Relaxed structures: P213 CoSi(100) on Fm-3m LiBr(100)

4 cells of CoSi(100) on 5 of LiBr(100), with [001] along [01-3]; the film is strained by −1.7% and −1.7% in the plane and +1.5% along its normal. The learned potential PET-MAD placed the film on the substrate, for up to three pairs of terminations. DFT then relaxed up to 6 Å on each side of the interface, with the rest of the substrate held and the rest of the film rigid, and the same atoms of each slab alone.

The interface (35 Br, 48 Co, 35 Li and 48 Si atoms), relaxed in r2SCAN+rVV10:
166
Lattice="3.8478 7.6956 0 -7.6956 3.8478 0 0 0 44.8" pbc="T T F"
Br -1.922 1.92 7.006
Br -5.77 5.768 7.006
Br -1.922 5.768 7.006
Br 1.925 5.768 7.006
Br -1.922 9.615 7.006
Li -7.694 3.849 7.241
Li -3.846 3.849 7.241
Li 0.002 3.849 7.241
Li -3.846 7.697 7.241
Li 0.002 7.697 7.241
Li -1.912 1.931 9.72
Li -5.76 5.779 9.72
Li -1.912 5.779 9.72
Li 1.936 5.779 9.72
Li -1.912 9.627 9.72
Br -3.846 3.845 9.803
Br 0.002 3.845 9.803
Br -3.846 7.692 9.803
Br 0.002 7.692 9.803
Br -3.846 11.54 9.803
Li 0 0 12.486
Br -1.924 1.924 12.486
Li -3.848 3.848 12.486
Li 0 3.848 12.486
Br -5.772 5.772 12.486
Br -1.924 5.772 12.486
Br 1.924 5.772 12.486
Li -3.848 7.696 12.486
Li 0 7.696 12.486
Br -1.924 9.62 12.486
Br 0 0 15.207
Li -1.924 1.924 15.207
Br -3.848 3.848 15.207
Br 0 3.848 15.207
Li -5.772 5.772 15.207
Li -1.924 5.772 15.207
Li 1.924 5.772 15.207
Br -3.848 7.696 15.207
Br 0 7.696 15.207
Li -1.924 9.62 15.207
Li 0 0 17.928
Br -1.924 1.924 17.928
Li -3.848 3.848 17.928
Li 0 3.848 17.928
Br -5.772 5.772 17.928
Br -1.924 5.772 17.928
Br 1.924 5.772 17.928
Li -3.848 7.696 17.928
Li 0 7.696 17.928
Br -1.924 9.62 17.928
Br 0.018 0.075 20.641
Li -1.95 1.898 20.576
Br -0.008 3.778 20.617
Li -1.855 5.744 20.561
Li 1.877 5.727 20.558
Li -5.735 5.847 20.601
Br -3.781 7.679 20.645
Li -1.96 9.644 20.632
Br -3.833 3.869 20.683
Br -0.058 7.713 20.652
Br 1.899 5.769 23.091
Li -3.81 3.904 23.317
Li 3.63 7.58 23.288
Br -2.08 9.821 23.397
Br -2.122 1.754 23.457
Br -1.624 5.419 23.491
Br -5.421 5.963 23.543
Li 0.003 7.502 23.533
Li -3.893 7.991 23.477
Li 0.171 3.588 23.789
Co -4.784 6.905 25.946
Co -0.913 5.062 25.966
Co 1.085 8.904 26.006
Co -2.787 10.758 26.015
Si -0.469 0.903 26.107
Si 1.379 4.79 26.054
Si -2.516 6.737 26.109
Si -4.354 2.861 26.159
Si -3.853 8.87 26.643
Si -5.755 5.03 26.746
Si 0.031 7.007 26.667
Si -1.891 3.165 26.758
Co 0.399 2.891 26.903
Co -3.437 4.818 26.939
Co 2.338 6.73 26.915
Co -1.512 8.652 26.932
Co -1.338 1.379 28.182
Co -5.194 3.297 28.225
Co 0.559 5.243 28.157
Si -1.692 5.418 28.218
Co -3.304 7.167 28.202
Si -5.551 7.326 28.197
Si 0.252 9.234 28.222
Si -3.602 11.148 28.212
Si -0.376 3.258 29.05
Si 1.546 7.099 29.045
Co -2.709 3.459 29.105
Si -4.227 5.176 29.062
Co -6.578 5.381 29.094
Co -0.788 7.306 29.099
Si -2.306 9.017 29.055
Co -4.661 9.226 29.09
Si -0.616 0.968 30.447
Si 1.303 4.82 30.444
Co -0.962 5 30.396
Si -2.542 6.744 30.446
Co -4.816 6.924 30.39
Co 0.966 8.843 30.402
Co -2.889 10.767 30.399
Si -4.46 2.89 30.451
Co 0.4 2.911 31.317
Si -1.944 3.125 31.27
Co -3.448 4.835 31.317
Si -5.792 5.049 31.27
Co 2.324 6.759 31.317
Si -0.02 6.973 31.27
Co -1.524 8.683 31.317
Si -3.868 8.896 31.27
Co -1.359 1.383 32.613
Co -5.207 3.307 32.613
Co 0.565 5.231 32.613
Co -3.283 7.154 32.613
Si -1.703 5.405 32.662
Si -5.551 7.329 32.662
Si 0.221 9.253 32.662
Si -3.627 11.177 32.662
Si -0.376 3.246 33.483
Co -2.723 3.462 33.524
Si -4.223 5.17 33.483
Co -6.57 5.386 33.524
Si 1.548 7.094 33.483
Co -0.799 7.309 33.524
Si -2.299 9.018 33.483
Co -4.646 9.233 33.524
Co -0.961 4.98 34.792
Co -4.809 6.904 34.792
Co 0.962 8.828 34.792
Co -2.885 10.752 34.792
Si -0.61 0.964 34.871
Si -4.458 2.887 34.871
Si 1.314 4.811 34.871
Si -2.534 6.735 34.871
Co 0.401 2.914 35.686
Si -1.947 3.126 35.704
Co -3.447 4.838 35.686
Si -5.795 5.05 35.704
Co 2.324 6.762 35.686
Si -0.024 6.974 35.704
Co -1.523 8.686 35.686
Si -3.871 8.898 35.704
Co -1.374 1.351 36.97
Co -5.222 3.274 36.97
Co 0.55 5.198 36.97
Co -3.298 7.122 36.97
Si -1.722 5.389 37.209
Si -5.57 7.313 37.209
Si 0.201 9.237 37.209
Si -3.646 11.161 37.209
Co -2.729 3.494 37.813
Co -6.577 5.417 37.813
Co -0.805 7.341 37.813
Co -4.653 9.265 37.813
Si -0.446 3.254 37.883
Si -4.293 5.178 37.883
Si 1.478 7.101 37.883
Si -2.37 9.025 37.883

The strained slab of P213 CoSi(100) alone (48 Co and 48 Si atoms), relaxed in r2SCAN+rVV10:
96
Lattice="3.8478 7.6956 0 -7.6956 3.8478 0 0 0 25.6" pbc="T T F"
Si -0.521 0.9 6.877
Si -4.369 2.824 6.877
Si 1.403 4.748 6.877
Co -0.883 4.988 6.917
Si -2.445 6.672 6.877
Co -4.731 6.911 6.917
Co 1.041 8.835 6.917
Co -2.807 10.759 6.917
Si -1.899 3.094 7.534
Si -5.747 5.018 7.534
Si 0.025 6.942 7.534
Si -3.823 8.866 7.534
Co 0.428 2.862 7.748
Co -3.419 4.786 7.748
Co 2.352 6.71 7.748
Co -1.496 8.633 7.748
Co -1.311 1.375 9.031
Co -5.158 3.298 9.031
Co 0.613 5.222 9.031
Si -1.661 5.396 9.046
Co -3.235 7.146 9.031
Si -5.509 7.319 9.046
Si 0.263 9.243 9.046
Si -3.585 11.167 9.046
Si -0.349 3.249 9.878
Co -2.696 3.453 9.933
Si -4.197 5.173 9.878
Co -6.544 5.377 9.933
Si 1.575 7.097 9.878
Co -0.772 7.301 9.933
Si -2.273 9.021 9.878
Co -4.62 9.225 9.933
Co -0.936 4.99 11.231
Co -4.784 6.914 11.231
Co 0.987 8.838 11.231
Co -2.86 10.762 11.231
Si -0.591 0.964 11.279
Si -4.439 2.888 11.279
Si 1.333 4.812 11.279
Si -2.515 6.736 11.279
Si -1.916 3.119 12.105
Si -5.764 5.043 12.105
Si 0.008 6.967 12.105
Si -3.84 8.89 12.105
Co 0.428 2.905 12.151
Co -3.42 4.829 12.151
Co 2.352 6.753 12.151
Co -1.496 8.677 12.151
Co -1.331 1.377 13.448
Co -5.179 3.3 13.448
Co 0.593 5.224 13.448
Co -3.255 7.148 13.448
Si -1.676 5.399 13.497
Si -5.524 7.323 13.497
Si 0.248 9.247 13.497
Si -3.6 11.171 13.497
Si -0.348 3.24 14.317
Si -4.196 5.164 14.317
Si 1.576 7.088 14.317
Si -2.272 9.012 14.317
Co -2.695 3.455 14.359
Co -6.543 5.379 14.359
Co -0.771 7.303 14.359
Co -4.619 9.227 14.359
Co -0.934 4.974 15.626
Co -4.782 6.898 15.626
Co 0.99 8.822 15.626
Co -2.858 10.745 15.626
Si -0.583 0.957 15.705
Si -4.43 2.881 15.705
Si 1.341 4.805 15.705
Si -2.507 6.729 15.705
Co 0.428 2.908 16.52
Si -1.92 3.12 16.538
Co -3.42 4.832 16.52
Si -5.768 5.044 16.538
Co 2.352 6.756 16.52
Si 0.004 6.968 16.538
Co -1.496 8.68 16.52
Si -3.844 8.891 16.538
Co -1.347 1.344 17.804
Co -5.195 3.268 17.804
Co 0.577 5.192 17.804
Co -3.271 7.116 17.804
Si -1.695 5.383 18.044
Si -5.543 7.307 18.044
Si 0.229 9.231 18.044
Si -3.619 11.155 18.044
Co -2.701 3.487 18.648
Co -6.549 5.411 18.648
Co -0.777 7.335 18.648
Co -4.625 9.259 18.648
Si -0.418 3.248 18.717
Si -4.266 5.171 18.717
Si 1.506 7.095 18.717
Si -2.342 9.019 18.717
